Relaxed surfaces of Cs4TlBi3 (Pmm2)

Miller indices refer to the conventional cell with roughly a = 5.0 Å, b = 6.1 Å, c = 14.3 Å. A slab's termination, or an adsorbate's site, needn't be the most stable one. Unless it was free, the lattice is the bulk crystal's, which may come from another functional.

A (001) slab (3 Bi, 4 Cs and 1 Tl atoms), relaxed in r2SCAN+rVV10 with the first 4 atoms held:
8
Lattice="4.7994 0 0 0 5.9913 0 0 0 27.3705" pbc="T T F"
Tl 0 0 11.291
Cs 2.4 2.996 12.288
Cs 0 0 15.451
Bi 2.4 2.996 16.307
Cs 0 2.996 8.109
Bi 2.4 0 9.393
Bi 0 2.996 18.191
Cs 2.4 0 19.066

A (011) slab (9 Bi, 12 Cs and 3 Tl atoms), relaxed in r2SCAN+rVV10 with the first 8 atoms held:
24
Lattice="4.7994 0 0 0 15.1567 0 0 0 31.4156" pbc="T T F"
Cs 2.4 6.456 13.721
Cs 2.4 14.098 13.693
Bi 2.4 2.764 15.309
Bi 2.4 10.302 15.327
Bi 0 1.054 16.045
Tl 0 8.556 16.078
Cs 0 12.589 17.604
Cs 0 4.735 17.722
Cs 2.4 11.674 8.273
Cs 2.4 4.175 8.65
Bi 2.4 0.273 9.544
Bi 2.4 8.043 9.922
Tl 0 6.308 10.549
Bi 0 13.832 10.537
Cs 0 2.262 12.176
Cs 0 10.271 12.183
Cs 2.4 1.425 19.214
Cs 2.4 8.776 19.152
Bi 2.4 5.14 20.787
Bi 2.4 12.62 20.862
Tl 0 10.788 21.402
Bi 0 3.516 21.77
Cs 0 14.847 22.743
Cs 0 7.081 23.161

A (013) slab (9 Bi, 12 Cs and 3 Tl atoms), relaxed in r2SCAN+rVV10 with the first 8 atoms held:
24
Lattice="4.7994 0 0 0 22.7352 0 0 0 25.2557" pbc="T T F"
Bi 2.4 6.579 11.859
Bi 2.4 17.92 11.894
Cs 2.4 2.452 12.296
Cs 2.4 13.777 12.351
Cs 0 21.023 12.779
Cs 0 9.472 13.016
Bi 0 5.439 13.331
Tl 0 16.756 13.397
Bi 2.4 1.596 8.146
Bi 2.4 13.298 8.465
Cs 2.4 20.541 8.63
Cs 2.4 9.351 8.856
Cs 0 16.215 9.04
Cs 0 4.528 9.336
Tl 0 11.981 9.734
Bi 0 0.646 9.779
Bi 2.4 11.411 15.434
Bi 2.4 22.727 15.55
Cs 2.4 7.482 15.863
Cs 2.4 18.533 15.913
Cs 0 2.717 16.325
Tl 0 21.233 16.72
Cs 0 14.115 16.853
Bi 0 10.382 17.042
